Relaxed structures: Rh(111) on CaMoO4(001) (scheelite structure)

The metal film is strained to fit the substrate, and the learned potential PET-MAD placed it. DFT then relaxed the substrate's upper half and the film's two nearest planes, with the rest of the film rigid.

The substrate's slab alone (12 Ca, 12 Mo and 48 O atoms), relaxed in r2SCAN+rVV10:
72
Lattice="5.202 5.202 0 -10.404 5.202 0 0 0 29.9861" pbc="T T F"
O -0.864 1.443 5.5
O -4.335 3.759 5.501
O 0.867 3.76 5.501
O -6.066 6.645 5.5
O -0.864 6.645 5.5
O -4.335 8.961 5.501
Mo -5.2 2.601 6.484
Mo 0.002 2.601 6.484
Ca -7.802 5.202 6.517
Ca -2.599 5.202 6.517
Ca 2.602 5.202 6.517
Mo -5.2 7.803 6.484
O 1.293 1.712 7.385
O -6.492 3.489 7.385
O -1.29 3.489 7.385
O -3.909 6.914 7.385
O 1.293 6.915 7.385
O -6.492 8.691 7.385
O -1.25 0.84 8.303
O -3.95 4.361 8.304
O 1.252 4.361 8.304
O -6.452 6.042 8.303
O -1.25 6.042 8.303
O -3.95 9.563 8.304
Ca -2.6 2.601 9.239
Ca 2.602 2.601 9.239
Ca -2.6 7.803 9.239
Mo 0.001 -0.001 9.254
Mo -5.201 5.202 9.254
Mo 0.001 5.201 9.254
O 0.794 1.262 10.218
O -5.996 3.94 10.218
O -0.794 3.94 10.218
O -4.408 6.464 10.218
O 0.794 6.464 10.218
O -5.996 9.142 10.218
O -1.8 1.24 11.126
O -3.403 3.962 11.125
O 1.799 3.962 11.125
O -7.002 6.442 11.126
O -1.8 6.442 11.126
O -3.403 9.164 11.125
Ca -5.201 2.601 12.098
Ca 0.001 2.601 12.098
Mo -7.803 5.202 12.104
Mo -2.6 5.202 12.104
Mo 2.602 5.201 12.104
Ca -5.201 7.803 12.098
O -6.55 4.347 13.044
O -1.348 4.347 13.044
O 3.854 4.347 13.044
O -9.054 6.056 13.045
O -3.852 6.056 13.045
O 1.35 6.056 13.045
O -1.313 1.703 13.953
O -3.886 3.499 13.951
O 1.316 3.499 13.951
O -6.515 6.905 13.953
O -1.313 6.905 13.953
O -3.886 8.701 13.951
Ca 0.001 0 14.825
Ca -5.201 5.202 14.825
Ca 0.001 5.202 14.825
Mo -2.6 2.601 14.852
Mo 2.602 2.601 14.852
Mo -2.6 7.803 14.852
O -6.932 3.753 15.838
O -1.73 3.753 15.838
O 3.472 3.753 15.838
O -8.673 6.653 15.838
O -3.471 6.653 15.838
O 1.731 6.653 15.838

The strained film alone (52 Rh atoms), relaxed in r2SCAN+rVV10:
52
Lattice="5.202 5.202 0 -10.404 5.202 0 0 0 29.9861" pbc="T T F"
Rh -0.514 1.001 18.203
Rh -4.915 2.601 18.203
Rh -2.114 3.001 18.203
Rh 0.687 3.402 18.203
Rh 3.488 3.802 18.203
Rh -6.516 4.602 18.203
Rh -3.715 5.002 18.203
Rh -0.914 5.402 18.203
Rh 1.887 5.803 18.203
Rh -8.116 6.603 18.203
Rh -5.315 7.003 18.203
Rh -2.514 7.403 18.203
Rh -4.115 9.404 18.203
Rh -2.008 1.456 20.356
Rh 0.793 1.856 20.356
Rh -3.609 3.457 20.356
Rh -0.808 3.857 20.356
Rh 1.993 4.257 20.356
Rh -8.01 5.057 20.356
Rh -5.209 5.457 20.356
Rh -2.408 5.857 20.356
Rh 0.393 6.258 20.356
Rh -6.81 7.458 20.356
Rh -4.009 7.858 20.356
Rh -1.208 8.258 20.356
Rh -5.609 9.859 20.356
Rh -3.495 1.916 22.499
Rh -0.694 2.316 22.499
Rh 2.107 2.716 22.499
Rh -5.096 3.917 22.499
Rh -2.294 4.317 22.499
Rh 0.507 4.717 22.499
Rh 3.308 5.117 22.499
Rh -9.497 5.517 22.499
Rh -6.696 5.917 22.499
Rh -3.895 6.317 22.499
Rh -1.094 6.718 22.499
Rh -5.496 8.318 22.499
Rh -2.695 8.718 22.499
Rh -0.56 0.849 24.687
Rh -2.161 2.849 24.687
Rh 0.64 3.25 24.687
Rh 3.441 3.65 24.687
Rh -6.563 4.45 24.687
Rh -3.762 4.85 24.687
Rh -0.961 5.25 24.687
Rh 1.84 5.651 24.687
Rh -8.163 6.451 24.687
Rh -5.362 6.851 24.687
Rh -2.561 7.251 24.687
Rh 0.24 7.651 24.687
Rh -4.162 9.252 24.687
